Relaxed structures: Pa-3 PdSb2(100) on Cmcm YGe(010)

2 cells of PdSb2(100) on 5 of YGe(010), with [01-1] along [10-2]; the film is strained by +4.1% and −4.0% in the plane and +0.4% along its normal. The learned potential PET-MAD placed the film on the substrate, for up to three pairs of terminations. DFT then relaxed up to 6 Å on each side of the interface, with the rest of the substrate held and the rest of the film rigid, and the same atoms of each slab alone.

The interface (30 Ge, 16 Pd, 32 Sb and 30 Y atoms), relaxed in r2SCAN+rVV10:
108
Lattice="-7.8845 4.2763 0 -3.9422 -8.5527 0 0 0 40.32" pbc="T T F"
Y -10.849 -4.271 6.609
Y -6.907 -4.271 6.609
Y -2.965 -4.271 6.609
Y -6.907 0.006 6.609
Y -2.965 0.006 6.609
Ge -4.935 -6.41 7.047
Ge -8.877 -2.134 7.047
Ge -4.935 -2.134 7.047
Ge -0.993 -2.134 7.047
Ge -4.935 2.143 7.047
Ge -6.904 -6.413 8.9
Ge -2.961 -6.413 8.9
Ge -6.904 -2.136 8.9
Ge -2.961 -2.136 8.9
Ge -6.904 2.14 8.9
Y -8.873 -4.276 9.484
Y -4.931 -4.276 9.484
Y -8.873 0.001 9.484
Y -4.931 0.001 9.484
Y -0.989 0.001 9.484
Y -6.899 -6.414 11.861
Y -2.957 -6.415 11.861
Y -6.899 -2.138 11.861
Y -2.957 -2.138 11.861
Y -6.899 2.138 11.861
Ge -8.87 -4.276 12.436
Ge -4.928 -4.276 12.436
Ge -8.87 0 12.436
Ge -4.928 0 12.436
Ge -0.986 0 12.436
Ge -10.841 -4.276 14.245
Ge -6.899 -4.276 14.245
Ge -2.957 -4.276 14.245
Ge -6.899 0 14.245
Ge -2.957 0 14.245
Y -4.928 -6.414 14.819
Y -8.87 -2.138 14.819
Y -4.928 -2.138 14.819
Y -0.986 -2.138 14.819
Y -4.928 2.138 14.819
Y -10.845 -4.274 17.194
Y -6.887 -4.26 17.212
Y -2.947 -4.268 17.178
Y -6.887 -0.001 17.224
Y -2.936 0.021 17.198
Ge -4.918 -6.4 17.785
Ge -8.866 -2.128 17.794
Ge -4.907 -2.123 17.793
Ge -8.861 2.148 17.772
Ge -4.923 2.138 17.782
Ge -6.84 -6.426 19.513
Ge -2.997 -6.359 19.513
Ge -2.906 -2.113 19.489
Ge -6.941 2.126 19.534
Ge -6.847 -2.119 19.58
Y -8.893 -4.268 20.176
Y -4.957 -4.254 20.273
Y -8.886 0.028 20.269
Y -4.88 -0.03 20.365
Y -0.887 0.035 20.354
Sb -8.655 -2.278 22.478
Sb -5.063 2.396 22.491
Sb -3.125 -3.885 22.579
Sb -2.8 -0.19 22.672
Pd -10.479 -4.083 23.163
Pd -6.51 -6.182 23.326
Pd -4.625 -1.913 23.338
Pd -8.54 0.229 23.296
Sb -6.566 -3.573 23.901
Sb -8.459 2.814 23.89
Sb -3.96 -6.232 23.959
Sb -6.054 0.185 23.972
Sb -9.421 -4.782 25.661
Sb -8.893 -1.025 25.726
Sb -2.958 1.124 25.698
Sb -3.51 -2.672 25.751
Pd -3.54 -5.282 26.489
Pd -7.458 -3.115 26.476
Pd -1.525 -0.984 26.461
Pd -5.504 1.17 26.458
Sb -6.069 -5.226 27.288
Sb -11.389 -3.592 27.272
Sb -5.505 -1.433 27.287
Sb -8.03 1.171 27.297
Sb -3.088 -4.159 28.885
Sb -8.458 -2.503 28.9
Sb -2.544 -0.365 28.9
Sb -5.059 2.256 28.885
Pd -6.484 -6.309 29.705
Pd -10.402 -4.169 29.698
Pd -4.489 -2.031 29.698
Pd -8.455 0.105 29.705
Sb -3.971 -6.376 30.536
Sb -6.415 -3.723 30.516
Sb -5.942 0.039 30.536
Sb -8.386 2.692 30.516
Sb -8.988 -0.639 32.243
Sb -3.075 1.499 32.243
Sb -9.569 -4.474 32.265
Sb -3.655 -2.336 32.265
Pd -3.686 -4.951 32.741
Pd -7.568 -2.801 32.72
Pd -1.654 -0.663 32.72
Pd -5.657 1.464 32.741
Sb -3.85 -7.442 33.66
Sb -6.124 -4.745 33.733
Sb -5.821 -1.027 33.66
Sb -8.096 1.669 33.733

The strained slab of Pa-3 PdSb2(100) alone (16 Pd and 32 Sb atoms), relaxed in r2SCAN+rVV10:
48
Lattice="-7.8845 4.2763 0 -3.9422 -8.5527 0 0 0 25.6" pbc="T T F"
Sb -9.07 -5.736 7.227
Sb -3.157 -3.598 7.227
Sb -8.796 -2.058 7.26
Sb -2.882 0.08 7.26
Pd -6.64 -5.979 8.172
Pd -10.55 -3.816 8.174
Pd -4.637 -1.678 8.174
Pd -8.611 0.435 8.172
Sb -6.633 -3.351 8.639
Sb -0.72 -1.213 8.639
Sb -4.063 -5.925 8.675
Sb -6.035 0.49 8.675
Sb -9.367 -4.771 10.365
Sb -3.454 -2.633 10.365
Sb -8.858 -1.014 10.372
Sb -2.945 1.125 10.372
Pd -3.507 -5.212 11.194
Pd -7.421 -3.071 11.192
Pd -1.508 -0.933 11.192
Pd -5.478 1.203 11.194
Sb -6.033 -5.218 11.979
Sb -11.369 -3.551 11.965
Sb -5.455 -1.413 11.965
Sb -8.004 1.196 11.979
Sb -3.068 -4.123 13.6
Sb -8.438 -2.467 13.615
Sb -2.524 -0.329 13.615
Sb -5.039 2.292 13.6
Pd -6.464 -6.273 14.419
Pd -10.382 -4.133 14.413
Pd -4.469 -1.995 14.413
Pd -8.435 0.141 14.419
Sb -6.395 -3.687 15.231
Sb -8.366 2.728 15.231
Sb -3.951 -6.34 15.251
Sb -5.922 0.075 15.251
Sb -9.549 -4.438 16.979
Sb -3.635 -2.3 16.979
Sb -8.968 -0.603 16.957
Sb -3.055 1.535 16.957
Pd -7.548 -2.765 17.434
Pd -1.634 -0.627 17.434
Pd -3.666 -4.915 17.455
Pd -5.637 1.5 17.455
Sb -3.83 -7.406 18.374
Sb -6.105 -4.709 18.448
Sb -5.801 -0.991 18.374
Sb -8.076 1.705 18.448

The interface (30 Ge, 16 Pd, 32 Sb and 30 Y atoms), relaxed in r2SCAN+rVV10:
108
Lattice="-7.8845 4.2763 0 -3.9422 -8.5527 0 0 0 40.32" pbc="T T F"
Ge -10.847 -4.278 6.56
Ge -6.905 -4.278 6.56
Ge -2.963 -4.278 6.56
Ge -6.905 -0.001 6.56
Ge -2.963 -0.001 6.56
Y -4.934 -6.415 6.789
Y -8.877 -2.139 6.789
Y -4.934 -2.139 6.789
Y -0.992 -2.139 6.789
Y -4.934 2.137 6.789
Y -10.842 -4.278 9.38
Y -6.9 -4.279 9.38
Y -2.958 -4.279 9.38
Y -6.9 -0.002 9.38
Y -2.958 -0.002 9.38
Ge -4.928 -6.415 9.998
Ge -8.871 -2.138 9.998
Ge -4.928 -2.138 9.998
Ge -0.986 -2.138 9.998
Ge -4.928 2.138 9.998
Ge -6.899 -6.414 11.77
Ge -2.957 -6.415 11.77
Ge -6.899 -2.138 11.77
Ge -2.957 -2.138 11.77
Ge -6.899 2.138 11.77
Y -8.87 -4.276 12.345
Y -4.928 -4.276 12.345
Y -8.87 0 12.345
Y -4.928 0 12.345
Y -0.986 0 12.345
Y -6.899 -6.414 14.728
Y -2.957 -6.415 14.728
Y -6.899 -2.138 14.728
Y -2.957 -2.138 14.728
Y -6.899 2.138 14.728
Ge -8.87 -4.276 15.303
Ge -4.928 -4.276 15.303
Ge -8.87 0 15.303
Ge -4.928 0 15.303
Ge -0.986 0 15.303
Ge -10.833 -4.285 17.11
Ge -6.918 -4.309 17.131
Ge -2.949 -4.296 17.121
Ge -6.919 -0.018 17.091
Ge -2.954 -0.004 17.126
Y -4.942 -2.165 17.599
Y -0.986 -2.133 17.626
Y -4.919 -6.429 17.733
Y -8.889 -2.157 17.713
Y -4.937 2.107 17.72
Y -6.949 -0.019 20.13
Y -10.824 -4.266 20.174
Y -2.994 -4.253 20.211
Y -6.966 -4.291 20.259
Ge -4.935 -2.114 20.293
Y -2.904 -0.049 20.304
Ge -8.862 2.069 20.376
Ge -4.879 2.129 20.544
Ge -4.979 -6.446 20.647
Ge -8.828 -2.113 20.646
Sb -2.878 -6.194 22.588
Sb -5.33 -3.519 22.643
Sb -5.078 0.041 22.575
Sb -7.581 2.659 22.619
Pd -4.938 -7.888 23.036
Pd -4.946 2.683 23.127
Pd -7.046 -1.631 23.241
Pd -2.935 -3.665 23.469
Sb -6.379 -5.892 24.012
Sb -2.863 -1.054 24.029
Sb -8.846 -3.356 24.141
Sb -8.364 0.454 24.19
Sb -5.35 1.594 25.646
Sb -5.928 -2.202 25.716
Sb -7.876 4.21 25.675
Sb -3.412 -4.864 25.842
Pd -5.962 -4.802 26.505
Pd -3.946 -0.508 26.489
Pd -7.891 1.615 26.534
Pd -9.863 -2.682 26.556
Sb -5.903 -7.406 27.295
Sb -8.481 -4.811 27.34
Sb -7.911 -0.997 27.34
Sb -2.549 -2.633 27.355
Sb -5.503 -3.688 28.942
Sb -7.475 2.727 28.942
Sb -2.989 -6.308 28.957
Sb -4.96 0.107 28.957
Pd -4.933 -7.974 29.755
Pd -8.9 -5.838 29.762
Pd -2.987 -3.7 29.762
Pd -6.905 -1.56 29.755
Sb -6.386 -5.904 30.593
Sb -8.831 -3.251 30.573
Sb -2.917 -1.113 30.573
Sb -8.357 0.51 30.593
Sb -4.1 -8.28 32.322
Sb -3.519 -4.444 32.3
Sb -6.071 -1.865 32.322
Sb -5.49 1.97 32.3
Pd -6.101 -4.48 32.798
Pd -9.983 -2.33 32.777
Pd -4.07 -0.192 32.777
Pd -8.073 1.935 32.798
Sb -6.266 -6.971 33.717
Sb -8.237 -0.556 33.717
Sb -8.54 -4.274 33.791
Sb -2.627 -2.136 33.791
